Relaxed structures: Fr2RbBiF6

In Fr2RbBiF6, a fraction x of the F atoms was replaced by H. Every composition used one cell of 10 atoms with 6 of these sites, and the atoms and the lattice relaxed.

Fr2RbBiF6 (Fm-3m), relaxed in N12 (VASP):
{"group": "Fm-3m", "cell": {"a": 9.864}, "sites": [["Bi", "4b", 0, 0, 0.5], ["F", "24e", 0, 0, 0.2717], ["Fr", "8c", 0.25, 0.25, 0.25], ["Rb", "4a", 0, 0, 0]]}

Fr2RbBiF6 (Fm-3m), relaxed in HSE12 (our DFT code):
{"group": "Fm-3m", "cell": {"a": 9.923}, "sites": [["Bi", "4b", 0, 0, 0.5], ["F", "24e", 0, 0, 0.2729], ["Fr", "8c", 0.25, 0.25, 0.25], ["Rb", "4a", 0, 0, 0]]}

Fr2RbBiH2F4 (I4/mmm), relaxed in PBEsol (our DFT code):
{"group": "I4/mmm", "cell": {"a": 6.953, "c": 9.691}, "sites": [["Bi", "2b", 0, 0, 0.5], ["F", "8h", 0.2308, 0.2308, 0.5], ["Fr", "4d", 0, 0.5, 0.25], ["H", "4e", 0, 0, 0.2744], ["Rb", "2a", 0, 0, 0]]}

Fr2RbBiH2F4 (I4/mmm), relaxed in N12 (VASP):
{"group": "I4/mmm", "cell": {"a": 6.989, "c": 9.776}, "sites": [["Bi", "2b", 0, 0, 0.5], ["F", "8h", 0.2295, 0.2295, 0.5], ["Fr", "4d", 0, 0.5, 0.25], ["H", "4e", 0, 0, 0.2771], ["Rb", "2a", 0, 0, 0]]}

Fr2RbBiH2F4 (I4/mmm), relaxed in HSE12 (our DFT code):
{"group": "I4/mmm", "cell": {"a": 7.025, "c": 9.863}, "sites": [["Bi", "2b", 0, 0, 0.5], ["F", "8h", 0.2283, 0.2283, 0.5], ["Fr", "4d", 0, 0.5, 0.25], ["H", "4e", 0, 0, 0.2778], ["Rb", "2a", 0, 0, 0]]}

Fr2RbBiH3F3 (Fmm2), relaxed in PBEsol (our DFT code):
{"group": "Fmm2", "cell": {"a": 9.581, "b": 9.842, "c": 9.88}, "sites": [["Bi", "4a", 0, 0, 0.5005], ["F", "4a", 0, 0, 0.2493], ["F", "8c", 0, 0.2312, 0.522], ["Fr", "8b", 0.25, 0.25, 0.2299], ["H", "4a", 0, 0, 0.6995], ["H", "8d", 0.2235, 0, 0.529], ["Rb", "4a", 0, 0, 0.9889]]}

Fr2RbBiH3F3 (Fmm2), relaxed in r2SCAN (our DFT code):
{"group": "Fmm2", "cell": {"a": 9.655, "b": 9.906, "c": 9.955}, "sites": [["Bi", "4a", 0, 0, 0.5004], ["F", "4a", 0, 0, 0.2469], ["F", "8c", 0, 0.2302, 0.5212], ["Fr", "8b", 0.25, 0.25, 0.2362], ["H", "4a", 0, 0, 0.6963], ["H", "8d", 0.222, 0, 0.527], ["Rb", "4a", 0, 0, 0.9874]]}

Fr2RbBiH3F3 (Fmm2), relaxed in N12 (VASP):
{"group": "Fmm2", "cell": {"a": 9.7, "b": 9.907, "c": 10.027}, "sites": [["Bi", "4a", 0, 0, 0.5021], ["F", "4a", 0, 0, 0.2516], ["F", "8c", 0, 0.2298, 0.5236], ["Fr", "8b", 0.25, 0.25, 0.2275], ["H", "4a", 0, 0, 0.6959], ["H", "8d", 0.2207, 0, 0.527], ["Rb", "4a", 0, 0, 0.9942]]}

Fr2RbBiH3F3 (Fmm2), relaxed in HSE12 (our DFT code):
{"group": "Fmm2", "cell": {"a": 9.759, "b": 9.928, "c": 10.157}, "sites": [["Bi", "4a", 0, 0, 0.5019], ["F", "4a", 0, 0, 0.2482], ["F", "8c", 0, 0.2282, 0.5261], ["Fr", "8b", 0.25, 0.25, 0.2272], ["H", "4a", 0, 0, 0.6916], ["H", "8d", 0.2193, 0, 0.5291], ["Rb", "4a", 0, 0, 0.9935]]}

Fr2RbBiH5F (I4mm), relaxed in PBEsol (our DFT code):
{"group": "I4mm", "cell": {"a": 6.825, "c": 9.994}, "sites": [["Bi", "2a", 0, 0, 0.5009], ["F", "2a", 0, 0, 0.7563], ["Fr", "4b", 0, 0.5, 0.2588], ["H", "2a", 0, 0, 0.3071], ["H", "8c", 0.2213, 0.2213, 0.477], ["Rb", "2a", 0, 0, 0.0099]]}

Fr2RbBiH5F (I4mm), relaxed in r2SCAN (our DFT code):
{"group": "I4mm", "cell": {"a": 6.908, "c": 10.129}, "sites": [["Bi", "2a", 0, 0, 0.5002], ["F", "2a", 0, 0, 0.7573], ["Fr", "4b", 0, 0.5, 0.2551], ["H", "2a", 0, 0, 0.3101], ["H", "8c", 0.2194, 0.2194, 0.4781], ["Rb", "2a", 0, 0, 0.0098]]}

Fr2RbBiH5F (I4mm), relaxed in N12 (VASP):
{"group": "I4mm", "cell": {"a": 6.908, "c": 10.153}, "sites": [["Bi", "2a", 0, 0, 0.4991], ["F", "2a", 0, 0, 0.754], ["Fr", "4b", 0, 0.5, 0.2607], ["H", "2a", 0, 0, 0.3102], ["H", "8c", 0.2186, 0.2186, 0.4779], ["Rb", "2a", 0, 0, 0.0038]]}

Fr2RbBiH5F (I4mm), relaxed in HSE12 (our DFT code):
{"group": "I4mm", "cell": {"a": 6.923, "c": 10.313}, "sites": [["Bi", "2a", 0, 0, 0.4994], ["F", "2a", 0, 0, 0.7573], ["Fr", "4b", 0, 0.5, 0.2612], ["H", "2a", 0, 0, 0.3151], ["H", "8c", 0.2178, 0.2178, 0.4755], ["Rb", "2a", 0, 0, 0.0038]]}

Fr2RbBiH6 (Fm-3m), relaxed in PBEsol (our DFT code):
{"group": "Fm-3m", "cell": {"a": 9.803}, "sites": [["Bi", "4b", 0, 0, 0.5], ["Fr", "8c", 0.25, 0.25, 0.25], ["H", "24e", 0, 0, 0.2798], ["Rb", "4a", 0, 0, 0]]}

Fr2RbBiH6 (Fm-3m), relaxed in r2SCAN (our DFT code):
{"group": "Fm-3m", "cell": {"a": 9.948}, "sites": [["Bi", "4b", 0, 0, 0.5], ["Fr", "8c", 0.25, 0.25, 0.25], ["H", "24e", 0, 0, 0.2818], ["Rb", "4a", 0, 0, 0]]}

Fr2RbBiH6 (Fm-3m), relaxed in N12 (VASP):
{"group": "Fm-3m", "cell": {"a": 9.911}, "sites": [["Bi", "4b", 0, 0, 0.5], ["Fr", "8c", 0.25, 0.25, 0.25], ["H", "24e", 0, 0, 0.2822], ["Rb", "4a", 0, 0, 0]]}

Fr2RbBiH6 (Fm-3m), relaxed in HSE12 (our DFT code):
{"group": "Fm-3m", "cell": {"a": 9.969}, "sites": [["Bi", "4b", 0, 0, 0.5], ["Fr", "8c", 0.25, 0.25, 0.25], ["H", "24e", 0, 0, 0.2829], ["Rb", "4a", 0, 0, 0]]}
